Relaxed structures: Fd-3m NdPt2(111) on Fd-3m LaPt2(111)

1 cell of NdPt2(111) on 1 of LaPt2(111), with [01-1] along [10-1]; the film is strained by +0.8% and +0.8% in the plane and −0.6% along its normal. The learned potential PET-MAD placed the film on the substrate, for up to three pairs of terminations. DFT then relaxed up to 6 Å on each side of the interface, with the rest of the substrate held and the rest of the film rigid, and the same atoms of each slab alone.

The interface (6 La, 6 Nd and 24 Pt atoms), relaxed in r2SCAN+rVV10:
36
Lattice="5.516 0 0 -2.758 4.777 0 0 0 40.32" pbc="T T F"
La -0.005 3.196 7.085
Pt 1.378 0.788 8.591
Pt 4.158 0.794 8.599
Pt 2.763 3.201 8.596
La 0.001 3.188 10.361
Pt 2.758 1.591 10.856
La 5.513 0.003 11.417
Pt 2.758 0 13.103
Pt -1.379 2.389 13.103
Pt 1.379 2.389 13.103
La -2.75 4.772 14.789
Pt 0 3.185 15.346
La 2.755 1.594 15.916
Pt 0.004 1.593 17.594
Pt -1.373 3.977 17.594
Pt 1.38 3.976 17.594
La 2.76 1.59 19.281
Pt 2.758 4.776 19.82
Nd -0.008 3.188 20.395
Pt 4.133 0.797 22.048
Pt 1.372 0.796 22.051
Pt 2.754 3.19 22.051
Nd -0.002 3.186 23.728
Pt 2.749 1.596 24.262
Nd 5.504 0.007 24.81
Pt 2.751 0.009 26.468
Pt 1.367 2.395 26.469
Pt 4.128 2.393 26.463
Nd 5.505 0.002 28.152
Pt -0.012 3.19 28.697
Nd 2.748 1.596 29.31
Pt -0.01 1.601 30.916
Pt -1.39 3.989 30.925
Pt 1.37 3.983 30.919
Nd 2.737 1.601 32.841
Pt 5.49 0.03 33.132

The strained slab of Fd-3m NdPt2(111) alone (6 Nd and 12 Pt atoms), relaxed in r2SCAN+rVV10:
18
Lattice="5.516 0 0 -2.758 4.777 0 0 0 25.92" pbc="T T F"
Nd -0.014 3.19 6.773
Pt 4.08 0.663 8.228
Pt 1.287 0.92 8.23
Pt 2.902 3.218 8.235
Nd 0.001 3.186 9.975
Pt 2.756 1.594 10.416
Nd -0.004 0.006 10.972
Pt 2.759 0.006 12.643
Pt 1.375 2.391 12.644
Pt 4.136 2.389 12.638
Nd 2.755 4.775 14.327
Pt -0.004 3.186 14.872
Nd 2.756 1.592 15.485
Pt -0.002 1.597 17.091
Pt -1.382 3.985 17.1
Pt 1.378 3.979 17.095
Nd 2.745 1.597 19.016
Pt 5.498 0.026 19.307

The interface (6 La, 6 Nd and 24 Pt atoms), relaxed in r2SCAN+rVV10:
36
Lattice="5.516 0 0 -2.758 4.777 0 0 0 40.32" pbc="T T F"
Pt 0.014 0.025 7.085
La -0.004 3.19 7.378
Pt 1.386 0.787 9.302
Pt 4.141 0.802 9.297
Pt 2.751 3.185 9.291
La -0.001 3.184 10.907
Pt 2.757 1.59 11.52
La 2.754 4.776 12.071
Pt 2.758 0 13.749
Pt -1.379 2.389 13.749
Pt 1.379 2.389 13.749
La -2.747 4.77 15.439
Pt 0.002 3.183 15.989
La 2.757 1.593 16.554
Pt 0.006 1.592 18.235
Pt -1.369 3.975 18.241
Pt 1.381 3.975 18.236
La 2.764 1.589 19.929
Pt 0 0 20.46
Nd -0.003 3.186 21.045
Pt 1.375 0.794 22.691
Pt 4.139 0.795 22.695
Pt 2.757 3.188 22.691
Nd 0.001 3.185 24.37
Pt 2.75 1.596 24.904
Nd 5.507 0.007 25.456
Pt 2.754 0.009 27.111
Pt 1.369 2.395 27.111
Pt 4.13 2.392 27.105
Nd 5.505 0.004 28.803
Pt -0.01 3.19 29.36
Nd 2.747 1.6 29.856
Pt -0.014 1.593 31.627
Pt -1.391 4.009 31.624
Pt 1.39 3.991 31.617
Nd 2.735 1.596 33.132

The strained slab of Fd-3m NdPt2(111) alone (6 Nd and 12 Pt atoms), relaxed in r2SCAN+rVV10:
18
Lattice="5.516 0 0 -2.758 4.777 0 0 0 25.92" pbc="T T F"
Pt -2.742 4.773 6.727
Nd -0.043 3.209 7.16
Pt 1.366 0.805 8.931
Pt 4.144 0.779 8.919
Pt 2.777 3.199 8.931
Nd 0.014 3.182 10.523
Pt 2.767 1.591 11.082
Nd 0.007 0.002 11.634
Pt 2.768 0.005 13.283
Pt -1.372 2.389 13.277
Pt 1.384 2.391 13.283
Nd 0.003 0 14.975
Pt 0.004 3.186 15.532
Nd 2.761 1.596 16.028
Pt 0 1.589 17.799
Pt -1.377 4.005 17.796
Pt 1.404 3.987 17.789
Nd 2.749 1.593 19.304

The interface (6 La, 6 Nd and 24 Pt atoms), relaxed in r2SCAN+rVV10:
36
Lattice="5.516 0 0 -2.758 4.777 0 0 0 40.32" pbc="T T F"
La -0.005 3.196 7.196
Pt 1.378 0.788 8.702
Pt 4.158 0.794 8.71
Pt 2.763 3.201 8.707
La 0.001 3.188 10.472
Pt 2.758 1.591 10.967
La 5.513 0.003 11.528
Pt 2.758 0 13.214
Pt -1.379 2.389 13.214
Pt 1.379 2.389 13.214
La 0.003 0.012 14.912
Pt -0.002 3.162 15.464
La 2.753 1.619 15.996
Pt -1.364 4.086 17.671
Pt 1.364 4.084 17.678
Pt -0.002 1.695 17.78
La 2.751 1.812 19.262
Pt 0.007 0.034 19.977
Nd -0.001 3.704 21.134
Pt 2.759 2.414 21.962
Nd 0.002 0.677 22.712
Pt 2.767 0.737 24.11
Pt -1.358 3.134 24.227
Pt 1.37 3.13 24.228
Nd 0.02 0.809 25.93
Pt 0.011 4.054 26.407
Nd 2.773 2.414 26.928
Pt 1.391 0.027 28.603
Pt 4.152 0.024 28.597
Pt 0.018 2.418 28.603
Nd 2.769 2.41 30.32
Pt 0.012 0.82 30.798
Nd 0.009 4.005 31.935
Pt 1.411 1.635 32.98
Pt 4.119 1.634 32.977
Pt 2.767 3.982 32.979

The strained slab of Fd-3m NdPt2(111) alone (6 Nd and 12 Pt atoms), relaxed in r2SCAN+rVV10:
18
Lattice="5.516 0 0 -2.758 4.777 0 0 0 25.6" pbc="T T F"
Nd 0 4.083 7.134
Pt 2.778 2.476 7.613
Nd -0.014 0.91 8.321
Pt 1.37 3.296 9.834
Pt 2.751 0.902 9.87
Pt -1.382 3.296 9.863
Nd 0.011 0.893 11.602
Pt 0.005 4.077 12.089
Nd 2.76 2.49 12.613
Pt 1.377 0.102 14.288
Pt 4.138 0.1 14.282
Pt 0.004 2.494 14.288
Nd 2.756 2.486 16.005
Pt -0.001 0.895 16.483
Nd -0.005 4.08 17.619
Pt 1.398 1.71 18.665
Pt 4.106 1.709 18.661
Pt 2.754 4.057 18.664
